Relaxed structures from a DFT study of these cases:
- an As dangling bond (backed by one As, one Ga and one In) with added F near the interface of Al2O3 on As-terminated In0.5Ga0.5As(001)
- an As dangling bond (backed by one As, one Ga and one In) near the interface of Al2O3 on As-terminated In0.5Ga0.5As(001)

They can include metastable forms and reference structures, such as a clean host or a free molecule. Learned potentials proposed many of the starting structures, and made any amorphous part.

A periodic cell (Al58As56FGa24H3In24O81), relaxed in HSE06:
247
Lattice="11.849 0 0 0 11.7451 0 -0.5169 -0.4714 31.2563" pbc="T T T"
As 0.964 0.772 0.249
As 7.947 2.13 0.211
As 4.156 4.734 0.201
As 8.168 7.786 0.25
As 10.698 4.866 0.394
H 5.263 5.764 0.37
As 0.688 6.549 0.485
As 3.484 9.354 0.643
As 9.674 9.718 0.685
In 5.83 8.759 1.525
In 0.016 2.803 1.563
Ga 2.694 11.494 1.597
Ga 8.555 0.108 1.69
In 5.726 2.975 1.68
Ga 9.04 5.951 1.846
Ga 2.653 5.761 1.89
In 11.735 8.597 1.974
As 4.161 1.312 3.018
As 10.137 1.426 3.095
As 7.413 4.431 3.099
As 7.354 10.185 3.147
As 4.238 7.222 3.167
As 1.468 4.151 3.297
As 1.448 10.16 3.315
As 10.159 7.259 3.544
Ga 8.731 2.855 4.572
In 5.745 11.673 4.613
Ga 2.893 2.738 4.675
In 5.751 5.74 4.683
Ga 2.865 8.661 4.679
In 11.625 11.643 4.661
In -0.078 5.644 4.801
Ga 8.698 8.762 4.78
As 1.453 1.315 6.124
As 7.366 1.382 6.077
As 4.197 10.178 6.129
As 4.213 4.224 6.161
As 10.063 4.239 6.17
As 1.495 7.21 6.17
As 7.313 7.244 6.164
As 10.085 10.204 6.202
Ga 8.707 -0.07 7.607
In 5.8 2.787 7.644
In 11.711 2.786 7.609
Ga 2.83 5.718 7.605
Ga 8.708 5.769 7.606
In 11.705 8.676 7.619
Ga 2.808 11.605 7.613
In 5.753 8.718 7.654
As 4.181 1.321 9.099
As 10.097 1.344 9.079
As 1.436 4.285 9.071
As 7.355 4.306 9.098
As 4.167 7.192 9.074
As 10.079 7.223 9.085
As 1.445 10.147 9.095
As 7.364 10.201 9.09
Ga 2.806 2.819 10.533
Ga 8.748 2.833 10.525
In 11.651 5.719 10.547
Ga 2.796 8.633 10.545
In -0.163 -0.126 10.554
In 5.781 -0.119 10.608
In 5.73 5.747 10.582
Ga 8.722 8.724 10.56
As 1.405 1.399 11.994
As 7.385 1.421 12.025
As 1.383 7.185 12.007
As 7.324 7.243 12.01
As 4.208 10.065 11.994
As 10.106 10.177 12.049
As 10.101 4.226 12.05
As 4.151 4.255 12.062
Ga 2.814 -0.142 13.304
Ga 8.673 5.723 13.408
Ga 8.78 -0.008 13.486
Ga 2.692 5.685 13.487
In -0.168 8.663 13.515
In -0.151 2.803 13.604
In 5.811 2.851 13.563
In 5.77 8.652 13.6
As 4.152 1.263 14.798
As 1.444 10.263 14.818
As 4.027 7.132 14.938
As 9.988 7.152 14.877
As 7.421 10.284 14.895
As 10.143 1.356 15.148
As 1.393 4.265 15.143
As 7.326 4.433 15.06
Ga 8.797 8.794 16.314
Ga 2.862 8.874 16.279
In 5.637 -0.186 16.372
Ga 2.786 2.541 16.414
Ga 8.71 2.946 16.474
In 11.533 5.798 16.491
In -0.07 -0.217 16.606
In 5.522 5.729 16.581
As 0.754 7.994 17.491
As 6.586 7.984 17.509
H 8.435 0.34 17.738
As 2.135 0.587 17.787
As 7.325 1.375 17.765
As 4.569 3.522 17.762
As 10.658 9.487 17.913
As 4.692 9.614 17.861
As 9.991 4.514 18.243
H 1.081 7.708 18.942
Al 3.002 3.947 19.447
O 9.585 -0.244 19.748
O 1.401 4.656 19.754
O 6.87 5.901 19.828
Al -0.172 3.738 19.866
Al 6.906 7.844 19.909
O -0.017 1.951 19.966
Al 8.625 5.714 19.975
Al 1.558 1.044 20.087
Al 7.453 1.742 20.197
O 6.928 9.613 20.198
O 4.501 0.349 20.319
O 8.766 7.486 20.396
Al 10.389 1.043 20.507
O 9.123 2.331 20.523
Al 8.314 10.671 20.525
O 3.812 5.162 20.563
Al 5.607 10.816 20.615
O 2.737 2.493 20.662
O 6.082 2.788 20.712
Al 4.488 1.957 20.771
O 7.104 0.165 20.943
Al 5.465 5.746 20.876
Al 2.121 5.836 21.046
O 5.44 7.511 21.087
O 1.113 -0.132 21.283
O 2.621 7.516 21.409
O 11.135 3.865 21.585
O 8.732 4.955 21.599
O 0.382 6.381 21.6
Al 9.821 8.246 21.664
O -0.33 8.88 21.855
O 9.116 9.874 21.884
Al 9.326 3.321 22.014
Al 4.129 8.314 22.011
O 4.713 10.033 22.009
O 10.487 0.73 22.283
O 6.232 5.122 22.402
Al 1.066 7.845 22.391
Al 0.621 10.396 22.378
O 4.405 2.648 22.503
Al 6.168 3.322 22.463
O 1.979 4.754 22.498
O 7.783 2.544 22.643
Al 0.181 4.978 22.628
Al 2.701 3.188 22.737
Al 7.913 5.885 22.919
O 9.246 7.167 22.983
O 1.904 9.39 23.035
Al 9.714 10.838 23.237
Al 11.401 1.832 23.337
O 1.224 2.419 23.302
Al 4.772 10.97 23.576
O 10.093 2.993 23.665
O 4.086 7.718 23.715
O 5.879 0.738 23.759
O 11.387 10.724 23.837
O 8.449 0.016 24.016
Al 7.459 1.48 24.019
O 3.523 0.507 24.111
O 1.224 7.28 24.086
O 7.069 7.023 24.249
O 6.11 3.147 24.314
O 11.436 5.158 24.313
Al 4.621 1.933 24.433
O 8.308 4.842 24.376
O 6.101 9.987 24.359
O 9.013 9.43 24.527
O 3.208 3.291 24.605
Al 8.782 7.707 24.624
Al 2.559 8.558 24.559
Al 5.369 7.176 24.786
O 3.739 9.963 24.844
Al 9.95 4.278 24.893
O -0.041 1.389 25.01
Al 7.674 10.444 24.951
Al 6.665 4.64 25.093
Al 1.511 2.386 25.2
O 5.09 5.469 25.255
Al 0.811 6.064 25.321
Al -0.151 -0.291 25.422
Al 2.999 -0.302 25.665
O 7.888 1.664 25.807
Al 3.581 4.602 25.801
O 2.471 5.897 25.937
O 9.576 6.961 25.938
Al 5.288 9.841 25.985
O 1.339 10.742 25.953
O 0.977 3.688 26.226
O 2.444 1.3 26.268
O 4.921 1.974 26.254
O 5.307 8.082 26.314
O 2.205 8.433 26.312
O 9.851 3.44 26.441
O 10.322 0.036 26.517
Al 9.51 1.65 26.619
O 7.057 10.274 26.581
Al 6.538 2.342 26.738
O 6.805 4.104 26.742
O 0.294 6.687 26.907
O 4.384 11.105 26.871
Al 10.587 7.535 27.224
O 11.132 9.234 27.258
Al 1.117 9.549 27.349
O 3.49 3.846 27.444
Al 3.477 2.028 27.525
Al 2.139 6.982 27.464
Al 1.093 3.651 27.967
Al 5.194 7.61 28.049
Al 10.593 10.776 28.038
O 3.818 6.52 28.244
Al 7.645 10.024 28.241
Al 9.676 3.714 28.288
Al 6.742 4.839 28.346
O 8.326 8.458 28.314
O 9.348 1.948 28.378
O 6.866 2.018 28.403
O 6.563 6.568 28.45
O 0.438 11.099 28.403
O 1.828 2.117 28.599
Al 4.723 11.213 28.634
O 11.339 4.103 28.664
O 1.673 5.272 28.706
O 1.768 8.434 28.654
O 8.985 11.14 28.665
O 8.447 4.91 28.755
O 10.315 6.744 28.804
O 4.686 9.148 28.775
O 4.423 1.332 28.893
Al 3.595 4.885 28.962
O 6.505 11.172 29.016
Al 8.427 6.877 29.068
Al 7.966 0.811 29.181
O 5.404 4.087 29.202
O 2.958 11.026 29.181
Al 1.535 0.447 29.344
Al -0.106 5.732 29.328
Al 3.048 9.266 29.579
Al 5.643 2.348 29.672
F 10.03 9.375 30.376

A periodic cell (Al58As56FGa24H3In24O81, charge -1, net moment 1 μB), relaxed in HSE06:
247
Lattice="11.849 0 0 0 11.7451 0 -0.5169 -0.4714 31.2563" pbc="T T T"
As 0.947 0.808 0.193
As 4.132 4.749 0.2
As 7.91 2.125 0.26
As 8.082 7.766 0.258
As 10.629 4.871 0.378
H 5.23 5.783 0.398
As 0.629 6.544 0.441
As 9.5 9.745 0.546
As 3.432 9.361 0.637
In 11.816 2.809 1.527
In 5.77 8.737 1.513
Ga 2.64 11.512 1.567
Ga 8.496 0.047 1.719
In 5.691 2.984 1.673
In 11.622 8.702 1.738
Ga 8.988 5.964 1.849
Ga 2.587 5.771 1.859
As 4.099 1.336 3.004
As 10.082 1.426 3.072
As 7.363 4.444 3.106
As 4.169 7.222 3.157
As 1.351 10.152 3.237
As 7.241 10.186 3.175
As 1.4 4.167 3.279
As 10.147 7.35 3.458
In 5.653 -0.053 4.615
Ga 8.681 2.859 4.55
Ga 2.773 8.673 4.626
In 11.573 11.643 4.621
Ga 2.831 2.759 4.652
In 11.698 5.701 4.738
In 5.695 5.754 4.672
Ga 8.648 8.777 4.734
As 1.399 1.318 6.099
As 7.314 1.386 6.064
As 4.16 4.233 6.15
As 10.018 4.268 6.132
As 1.438 7.218 6.149
As 7.274 7.258 6.141
As 4.11 10.177 6.11
As 10.034 10.213 6.178
Ga 8.662 -0.063 7.584
In 5.755 2.797 7.625
In 11.663 2.807 7.567
Ga 2.781 5.729 7.583
Ga 8.662 5.779 7.58
In 5.701 8.731 7.616
In 11.654 8.689 7.592
Ga 2.748 11.615 7.597
As 4.137 1.326 9.082
As 10.058 1.359 9.052
As 1.393 4.289 9.051
As 7.316 4.315 9.082
As 4.127 7.202 9.053
As 10.037 7.229 9.068
As 1.395 10.152 9.084
As 7.317 10.204 9.069
In 11.644 -0.11 10.534
Ga 2.768 2.825 10.514
Ga 8.712 2.84 10.505
In 11.614 5.726 10.525
Ga 2.757 8.641 10.525
Ga 8.68 8.728 10.539
In 5.744 -0.11 10.587
In 5.691 5.758 10.563
As 1.373 1.402 11.981
As 7.354 1.424 12.009
As 10.071 4.228 12.034
As 4.121 4.257 12.046
As 1.352 7.185 11.991
As 7.292 7.244 11.998
As 4.175 10.07 11.977
As 10.07 10.182 12.03
Ga 2.788 -0.137 13.292
Ga 8.647 5.723 13.394
Ga 8.751 -0.004 13.472
Ga 2.665 5.687 13.473
In -0.198 8.668 13.494
In -0.178 2.809 13.591
In 5.785 2.855 13.55
In 5.741 8.662 13.583
As 4.135 1.26 14.79
As 1.419 10.262 14.8
As 4.005 7.136 14.92
As 9.966 7.15 14.862
As 7.396 10.287 14.885
As 10.121 1.357 15.136
As 1.375 4.263 15.133
As 7.31 4.43 15.052
Ga 8.772 8.79 16.298
Ga 2.846 8.88 16.264
In 5.623 -0.181 16.376
Ga 2.775 2.538 16.413
Ga 8.697 2.944 16.476
In 11.516 5.798 16.48
In -0.088 -0.217 16.594
In 5.505 5.736 16.562
As 0.735 7.998 17.475
As 6.574 7.98 17.506
H 8.433 0.336 17.739
As 4.569 3.533 17.737
As 2.121 0.573 17.775
As 7.323 1.371 17.78
As 10.635 9.486 17.894
As 4.676 9.607 17.85
As 10.003 4.506 18.247
H 1.056 7.71 18.927
Al 3.028 3.939 19.454
O 9.619 -0.239 19.751
O 1.428 4.655 19.76
O 6.893 5.902 19.826
Al -0.146 3.741 19.873
Al 6.929 7.845 19.907
O 0.008 1.955 19.972
Al 8.647 5.711 19.985
Al 1.578 1.04 20.087
Al 7.482 1.74 20.221
O 6.961 9.618 20.185
O 4.548 0.341 20.319
O 8.792 7.486 20.397
Al 10.422 1.041 20.526
O 9.152 2.329 20.535
Al 8.355 10.669 20.53
O 2.77 2.467 20.612
O 3.841 5.156 20.567
Al 5.656 10.82 20.643
O 6.101 2.775 20.726
Al 4.504 1.943 20.797
Al 5.492 5.747 20.883
O 7.148 0.16 20.964
Al 2.151 5.827 21.059
O 5.466 7.515 21.084
O 1.135 -0.133 21.291
O 2.654 7.509 21.41
O 11.153 3.886 21.581
O 8.756 4.952 21.607
O 0.417 6.378 21.61
Al 9.849 8.243 21.672
O -0.303 8.88 21.862
O 9.144 9.868 21.89
Al 9.366 3.319 22.028
Al 4.157 8.318 22.016
O 4.763 10.033 22.022
O 10.52 0.719 22.293
O 6.261 5.12 22.402
Al 1.098 7.85 22.392
Al 0.639 10.405 22.407
O 4.413 2.658 22.508
Al 6.194 3.32 22.475
O 2.002 4.743 22.509
Al 0.203 4.976 22.641
O 7.817 2.551 22.655
Al 2.724 3.196 22.825
Al 7.945 5.877 22.934
O 9.274 7.164 22.988
O 1.944 9.393 23.02
O 1.24 2.41 23.344
Al 9.734 10.811 23.268
Al 11.424 1.778 23.392
Al 4.827 10.977 23.589
O 5.921 0.758 23.748
O 10.14 2.98 23.673
O 4.12 7.718 23.713
O 11.403 10.715 23.864
O 8.488 0.024 24.033
Al 7.504 1.488 24.041
O 3.571 0.516 24.112
O 1.248 7.295 24.089
O 6.136 3.158 24.319
O -0.387 5.157 24.328
O 7.099 7.018 24.25
O 8.346 4.834 24.39
O 6.158 10.014 24.378
Al 4.663 1.934 24.452
O 9.03 9.434 24.526
O 3.248 3.289 24.631
Al 8.808 7.712 24.628
Al 2.593 8.582 24.555
Al 5.399 7.181 24.792
O 3.798 9.968 24.832
Al 9.987 4.249 24.917
Al 7.722 10.469 25
O -0.012 1.33 25.052
Al 6.699 4.642 25.11
Al 1.507 2.346 25.245
O 5.124 5.475 25.258
Al 0.838 6.079 25.324
Al -0.165 -0.36 25.52
Al 3.037 -0.303 25.655
O 7.917 1.659 25.834
Al 3.62 4.608 25.811
O 2.494 5.887 25.93
O 9.605 6.983 25.945
O 1.409 10.704 25.855
Al 5.328 9.851 25.999
O 0.997 3.67 26.244
O 2.486 1.288 26.284
O 4.964 1.966 26.263
O 5.346 8.091 26.312
O 2.278 8.417 26.3
O 9.88 3.414 26.461
O 10.32 0.006 26.588
O 7.077 10.289 26.614
Al 9.539 1.602 26.696
Al 6.574 2.338 26.766
O 6.827 4.103 26.755
O 0.331 6.677 26.925
O 4.401 11.099 26.882
O 11.221 9.262 27.094
Al 10.641 7.585 27.2
Al 1.177 9.565 27.299
O 3.546 3.856 27.444
Al 3.511 2.042 27.53
Al 2.189 6.987 27.46
Al 1.115 3.663 27.982
Al 5.23 7.623 28.048
O 3.863 6.521 28.233
Al 9.705 3.735 28.303
Al 7.668 10.076 28.284
Al 10.671 10.628 28.271
O 0.567 11.149 28.254
O 6.893 2.041 28.433
O 9.368 1.989 28.44
Al 6.772 4.847 28.358
O 6.601 6.577 28.418
O 8.334 8.504 28.364
O 1.872 2.144 28.603
O 1.81 8.443 28.626
Al 4.745 11.23 28.649
O 11.368 4.141 28.667
O 1.718 5.286 28.694
O 8.979 11.204 28.673
O 8.477 4.936 28.752
O 10.331 6.783 28.772
O 4.709 9.144 28.785
O 4.448 1.354 28.896
Al 3.633 4.893 28.962
Al 8.448 6.902 29.053
O 6.501 11.196 29.051
Al 7.998 0.844 29.223
O 5.433 4.109 29.228
O 3.011 11.043 29.227
Al 1.572 0.452 29.299
Al -0.068 5.791 29.263
Al 3.067 9.273 29.576
Al 5.662 2.362 29.694
F 10.774 9.651 29.664

A periodic cell (Al58As56FGa24H3In24O81, charge -2), relaxed in HSE06:
247
Lattice="11.849 0 0 0 11.7451 0 -0.5169 -0.4714 31.2563" pbc="T T T"
As 0.925 0.791 0.17
As 4.121 4.739 0.214
As 9.471 9.823 0.231
As 7.902 2.09 0.274
As 8.071 7.774 0.262
As 10.604 4.87 0.393
H 5.225 5.763 0.433
As 0.583 6.577 0.49
As 3.428 9.346 0.64
In 11.778 2.786 1.517
In 5.774 8.714 1.508
Ga 2.598 11.481 1.572
In 5.701 2.915 1.654
In 11.425 8.802 1.666
Ga 8.936 5.971 1.84
Ga 8.616 11.562 1.78
Ga 2.551 5.774 1.854
As 4.058 1.321 3.004
As 10.046 1.408 3.08
As 7.33 4.422 3.102
As 4.138 7.216 3.156
As 1.279 10.114 3.205
As 7.175 10.157 3.237
As 1.368 4.152 3.272
As 10.109 7.355 3.445
Ga 8.648 2.845 4.544
Ga 2.797 2.748 4.644
Ga 2.719 8.661 4.604
In 11.552 11.633 4.612
In 5.596 11.672 4.622
In 5.662 5.736 4.658
In 11.657 5.699 4.706
Ga 8.595 8.747 4.737
As 1.37 1.306 6.104
As 7.277 1.369 6.062
As 4.127 4.221 6.148
As 9.988 4.264 6.125
As 1.399 7.201 6.141
As 4.05 10.163 6.115
As 7.235 7.229 6.155
As 10 10.197 6.169
Ga 8.633 -0.077 7.571
In 5.727 2.787 7.616
In 11.63 2.801 7.552
Ga 2.749 5.72 7.572
Ga 8.631 5.762 7.58
In 5.66 8.72 7.601
In 11.619 8.68 7.578
Ga 2.708 11.602 7.601
As 10.029 1.35 9.045
As 1.365 4.276 9.047
As 4.108 1.318 9.08
As 7.286 4.3 9.087
As 4.094 7.192 9.052
As 10.008 7.22 9.066
As 1.357 10.137 9.088
As 7.285 10.19 9.061
In 11.613 -0.116 10.528
Ga 2.742 2.817 10.508
Ga 8.687 2.828 10.499
In 11.589 5.717 10.513
Ga 2.728 8.631 10.52
Ga 8.65 8.719 10.529
In 5.719 -0.118 10.574
In 5.664 5.751 10.555
As 1.349 1.394 11.979
As 7.331 1.413 12.005
As 4.097 4.249 12.045
As 10.049 4.219 12.027
As 1.327 7.171 11.988
As 7.267 7.235 11.997
As 4.15 10.065 11.97
As 10.041 10.175 12.027
Ga 2.767 -0.143 13.287
Ga 8.628 5.713 13.386
Ga 8.727 -0.011 13.467
In 5.768 2.85 13.543
Ga 2.643 5.678 13.469
In -0.224 8.659 13.481
In -0.198 2.807 13.586
In 5.718 8.662 13.574
As 4.122 1.253 14.784
As 1.394 10.251 14.788
As 3.982 7.137 14.911
As 9.945 7.142 14.856
As 7.375 10.284 14.884
As 7.297 4.423 15.049
As 10.099 1.354 15.132
As 1.357 4.256 15.132
Ga 8.749 8.781 16.289
Ga 2.829 8.882 16.255
In 5.608 -0.183 16.381
Ga 2.766 2.531 16.407
Ga 8.681 2.939 16.48
In 5.49 5.741 16.543
In 11.5 5.797 16.475
In -0.111 -0.223 16.578
As 0.715 7.999 17.471
As 6.557 7.979 17.506
H 8.425 0.334 17.749
As 2.102 0.555 17.749
As 4.568 3.546 17.711
As 7.314 1.369 17.798
As 4.655 9.602 17.847
As 10.611 9.483 17.879
As 10.005 4.508 18.256
H 1.028 7.706 18.925
Al 3.044 3.947 19.44
O 9.65 -0.22 19.758
O 1.444 4.667 19.763
O 6.906 5.912 19.829
Al -0.132 3.76 19.883
Al 6.943 7.856 19.905
O 0.023 1.977 19.967
Al 8.658 5.718 19.994
Al 1.586 1.049 20.058
Al 7.497 1.75 20.242
O 6.986 9.634 20.176
O 4.588 0.344 20.328
O 8.806 7.495 20.395
Al 10.445 1.062 20.54
O 2.795 2.45 20.519
Al 8.388 10.678 20.527
O 9.167 2.343 20.551
O 3.858 5.163 20.557
O 6.106 2.773 20.742
Al 5.696 10.835 20.672
Al 4.503 1.945 20.805
Al 5.504 5.761 20.884
O 7.187 0.166 20.987
Al 2.172 5.832 21.059
O 5.482 7.53 21.083
O 1.142 -0.118 21.271
O 2.677 7.517 21.4
O 11.172 3.901 21.594
O 8.768 4.963 21.616
O 0.44 6.386 21.616
Al 9.87 8.248 21.671
O -0.279 8.889 21.841
O 9.168 9.874 21.888
Al 9.384 3.333 22.048
Al 4.172 8.335 22.02
O 4.799 10.044 22.038
O 10.545 0.746 22.306
O 6.268 5.132 22.401
Al 1.124 7.869 22.375
Al 0.659 10.42 22.393
O 4.393 2.685 22.503
Al 6.195 3.329 22.486
O 2.028 4.765 22.521
O 7.83 2.572 22.668
Al 0.224 4.989 22.657
Al 2.745 3.244 22.923
Al 7.952 5.886 22.944
O 9.288 7.173 22.986
O 1.982 9.417 22.989
Al 9.751 10.808 23.275
Al 11.443 1.797 23.417
O 1.255 2.446 23.382
Al 4.856 10.996 23.603
O 5.939 0.787 23.733
O 10.162 3.006 23.697
O 4.136 7.73 23.712
O 11.421 10.7 23.851
O 8.511 0.03 24.036
Al 7.528 1.494 24.044
O 3.598 0.532 24.131
O 1.257 7.348 24.079
O 7.111 7.036 24.249
O 6.131 3.182 24.321
O -0.364 5.183 24.341
O 8.351 4.846 24.403
O 6.193 10.053 24.396
Al 4.687 1.946 24.482
O 9.055 9.438 24.524
Al 8.831 7.715 24.634
Al 2.611 8.62 24.554
O 3.277 3.302 24.677
Al 5.41 7.193 24.797
O 3.835 9.98 24.832
Al 10.002 4.284 24.946
O 0.021 1.291 25.049
Al 7.762 10.479 25.025
Al 6.704 4.649 25.13
Al 1.508 2.318 25.295
O 5.13 5.493 25.278
Al 0.822 6.167 25.325
Al -0.149 11.343 25.525
Al 3.072 -0.3 25.67
O 7.929 1.672 25.832
Al 3.625 4.631 25.849
O 1.452 10.682 25.809
O 2.46 5.873 25.932
O 9.65 6.972 25.927
Al 5.37 9.859 26.014
O 2.516 1.276 26.318
O 4.988 1.967 26.281
O 0.985 3.618 26.294
O 5.361 8.101 26.314
O 2.319 8.408 26.296
O 9.885 3.429 26.48
O 10.322 0.019 26.567
O 7.123 10.267 26.632
Al 9.549 1.616 26.709
Al 6.596 2.34 26.788
O 6.833 4.107 26.771
O 0.329 6.742 26.923
O 4.438 11.098 26.893
O 11.247 9.305 27.009
Al 10.61 7.633 27.235
Al 1.206 9.561 27.274
O 3.56 3.862 27.467
Al 2.175 6.983 27.476
Al 3.537 2.046 27.564
Al 1.12 3.659 28.019
Al 5.222 7.623 28.049
O 3.863 6.512 28.226
O 8.469 8.458 28.243
Al 10.719 10.659 28.226
O 0.613 11.194 28.181
Al 9.715 3.731 28.338
Al 7.748 10.029 28.3
O 6.923 2.014 28.438
Al 6.779 4.869 28.371
O 6.61 6.602 28.407
O 9.389 1.982 28.452
O 1.909 2.154 28.638
O 1.825 8.461 28.616
O -0.471 4.127 28.71
O 1.711 5.303 28.704
Al 4.783 11.222 28.665
O 9.032 11.193 28.672
O 8.485 4.944 28.754
O 10.359 6.766 28.793
O 4.715 9.141 28.793
O 4.494 1.35 28.912
Al 3.645 4.894 28.992
O 6.549 11.15 29.044
Al 8.477 6.899 29.075
Al 8.007 0.804 29.248
O 5.454 4.111 29.239
O 3.037 11.051 29.235
Al 1.594 0.454 29.298
Al -0.069 5.775 29.33
F 10.947 9.611 29.542
Al 3.073 9.282 29.586
Al 5.715 2.364 29.719

A periodic cell (Al58As56FGa24H3In24O81), relaxed in HSE06:
247
Lattice="11.849 0 0 0 11.7451 0 -0.5169 -0.4714 31.2563" pbc="T T T"
As 7.946 2.457 0.12
As 0.95 0.819 0.205
As 4.103 4.764 0.173
As 10.595 4.856 0.34
As 8.029 7.767 0.281
H 5.186 5.813 0.391
As 0.558 6.571 0.398
As 3.397 9.321 0.619
Ga 8.678 0.472 1.342
As 9.07 9.772 1.319
In -0.012 2.834 1.519
In 5.679 8.577 1.524
Ga 2.642 11.479 1.548
In 5.65 3.027 1.663
Ga 2.53 5.765 1.827
Ga 8.973 5.928 1.85
In 11.594 8.625 1.909
As 4.176 1.258 2.964
As 10.105 1.442 3.095
As 7.357 4.421 3.119
As 4.122 7.134 3.18
As 7.403 9.802 3.17
As 1.459 4.105 3.27
As 1.377 10.133 3.253
As 10.174 7.172 3.545
In 5.85 11.664 4.509
Ga 2.886 2.669 4.641
Ga 8.696 2.865 4.574
Ga 2.803 8.637 4.645
In 11.564 11.572 4.633
In 5.685 5.697 4.7
In -0.052 5.583 4.799
Ga 8.697 8.537 4.892
As 4.245 10.144 6.021
As 1.425 1.25 6.077
As 7.391 1.339 6.066
As 4.174 4.152 6.159
As 10.067 4.201 6.171
As 7.265 7.111 6.248
As 1.483 7.178 6.171
As 10.056 10.121 6.197
Ga 2.83 11.558 7.549
In 5.785 2.724 7.629
In 11.713 2.727 7.595
Ga 2.814 5.673 7.603
In 11.696 8.633 7.63
In 5.725 8.688 7.644
Ga 8.711 11.61 7.61
Ga 8.701 5.676 7.653
As 4.169 1.263 9.079
As 10.1 1.289 9.069
As 1.422 4.238 9.063
As 7.343 4.219 9.113
As 4.158 7.148 9.065
As 10.071 7.173 9.09
As 1.471 10.105 9.062
As 7.347 10.155 9.084
Ga 2.801 2.772 10.519
Ga 8.748 2.765 10.535
Ga 2.793 8.591 10.54
In -0.143 11.571 10.535
In 5.728 5.704 10.574
In 11.647 5.673 10.553
Ga 8.713 8.678 10.558
In 5.772 11.583 10.606
As 1.406 1.357 11.986
As 7.378 1.369 12.028
As 4.148 4.209 12.046
As 10.097 4.175 12.047
As 1.382 7.143 12.002
As 7.319 7.199 12.004
As 4.204 10.022 11.992
As 10.11 10.137 12.028
Ga 2.817 -0.178 13.305
Ga 8.672 5.68 13.404
Ga 8.787 -0.051 13.482
Ga 2.694 5.641 13.481
In -0.171 8.629 13.506
In -0.149 2.76 13.605
In 5.809 2.816 13.562
In 5.77 8.614 13.601
As 4.155 1.229 14.799
As 1.437 10.232 14.808
As 4.028 7.091 14.929
As 9.987 7.117 14.863
As 7.426 10.248 14.889
As 10.143 1.318 15.147
As 1.398 4.225 15.138
As 7.325 4.398 15.057
Ga 2.864 8.844 16.259
Ga 8.797 8.757 16.307
In 5.649 -0.212 16.375
Ga 2.789 2.502 16.425
Ga 8.713 2.916 16.477
In 11.538 5.768 16.477
In -0.067 -0.25 16.612
In 5.526 5.702 16.584
As 0.758 7.963 17.476
As 6.585 7.963 17.502
H 8.443 0.319 17.754
As 2.138 0.549 17.798
As 7.332 1.353 17.78
As 4.569 3.5 17.765
As 4.68 9.586 17.841
As 10.659 9.45 17.904
As 9.998 4.499 18.231
H 1.085 7.671 18.926
Al 3.016 3.959 19.457
O 9.621 -0.251 19.743
O 1.416 4.671 19.752
O 6.88 5.919 19.824
Al -0.154 3.746 19.863
Al 6.919 7.862 19.904
O 0.005 1.959 19.967
Al 8.637 5.726 19.954
Al 1.572 1.045 20.1
Al 7.479 1.753 20.218
O 6.946 9.637 20.178
O 4.547 0.366 20.31
O 8.782 7.499 20.384
Al 10.419 1.036 20.514
O 9.154 2.327 20.522
Al 8.345 10.681 20.527
O 3.829 5.182 20.559
Al 5.65 10.844 20.646
O 2.754 2.493 20.653
O 6.107 2.801 20.715
Al 4.51 1.973 20.771
Al 5.48 5.769 20.879
O 7.145 0.176 20.969
Al 2.135 5.854 21.051
O 5.456 7.536 21.09
O 1.123 -0.122 21.304
O 2.636 7.534 21.418
O 11.149 3.9 21.567
O 8.759 4.961 21.57
O 0.401 6.398 21.61
Al 9.828 8.258 21.664
O -0.328 8.894 21.877
O 9.119 9.876 21.894
Al 9.365 3.33 22.004
Al 4.142 8.344 22.014
O 4.749 10.059 22.023
O 10.51 0.71 22.283
O 6.263 5.142 22.394
Al 1.076 7.863 22.406
Al 0.612 10.421 22.415
O 4.421 2.678 22.497
Al 6.193 3.339 22.47
O 1.993 4.757 22.491
O 7.811 2.566 22.637
Al 0.199 4.987 22.63
Al 2.708 3.193 22.755
Al 7.951 5.874 22.894
O 9.217 7.192 22.979
O 1.914 9.412 23.032
O 1.226 2.421 23.312
Al 9.715 10.811 23.272
Al 11.416 1.781 23.368
O 10.135 2.981 23.646
Al 4.812 11.009 23.587
O 4.095 7.758 23.716
O 5.916 0.792 23.751
O 11.38 10.732 23.88
O 8.476 0.029 24.037
Al 7.512 1.502 24.018
O 3.561 0.549 24.101
O 1.221 7.308 24.108
O 6.132 3.217 24.318
O 8.364 4.843 24.339
O -0.398 5.174 24.315
O 7.064 6.95 24.32
Al 4.65 1.98 24.423
O 6.134 10.037 24.386
O 8.989 9.432 24.537
O 3.215 3.316 24.595
Al 8.77 7.71 24.635
Al 2.567 8.61 24.557
Al 5.35 7.211 24.808
O 3.771 10.004 24.839
Al 9.981 4.257 24.878
O -0.026 1.374 25.042
Al 6.687 4.763 25.044
Al 7.698 10.487 25.01
Al 1.5 2.395 25.208
O 5.064 5.507 25.24
Al 0.819 6.077 25.344
Al -0.183 -0.313 25.52
Al 3.013 -0.26 25.644
O 7.93 1.719 25.794
Al 3.582 4.631 25.779
O 2.481 5.933 25.944
O 1.385 10.753 25.877
O 9.591 7.01 25.951
Al 5.297 9.896 26.004
O 4.943 2.026 26.237
O 1 3.731 26.216
O 2.462 1.335 26.264
O 5.32 8.134 26.321
O 2.241 8.459 26.301
O 9.889 3.457 26.437
O 10.313 0.048 26.594
O 7.042 10.342 26.626
Al 9.546 1.65 26.663
Al 6.569 2.446 26.659
O 6.835 4.209 26.696
O 4.371 11.151 26.886
O 0.312 6.685 26.972
O 11.201 9.295 27.133
Al 10.625 7.627 27.191
Al 1.155 9.61 27.311
O 3.515 3.891 27.425
Al 3.499 2.08 27.496
Al 2.2 7.039 27.454
Al 1.117 3.701 27.96
Al 5.233 7.681 28.058
O 3.864 6.578 28.238
O 6.869 2.116 28.331
Al 9.702 3.797 28.264
Al 6.777 4.918 28.307
Al 7.637 10.152 28.299
Al 10.647 10.655 28.316
O 0.548 11.168 28.293
O 9.357 2.053 28.408
O 6.605 6.644 28.438
O 8.294 8.584 28.41
O 1.847 2.175 28.59
O 11.365 4.205 28.63
O 1.81 8.486 28.63
Al 4.731 11.294 28.647
O 8.474 4.994 28.733
O 1.73 5.322 28.691
O 8.955 11.277 28.669
O 10.306 6.85 28.771
O 4.716 9.205 28.793
O 4.427 1.416 28.882
Al 3.628 4.939 28.927
Al 7.989 0.948 29.141
Al 8.442 6.971 29.051
O 6.484 11.294 29.069
O 5.424 4.19 29.176
Al -0.056 5.87 29.161
Al 1.562 0.492 29.301
O 3.011 11.091 29.255
Al 5.655 2.449 29.588
Al 3.07 9.316 29.574
F 10.683 9.721 29.738
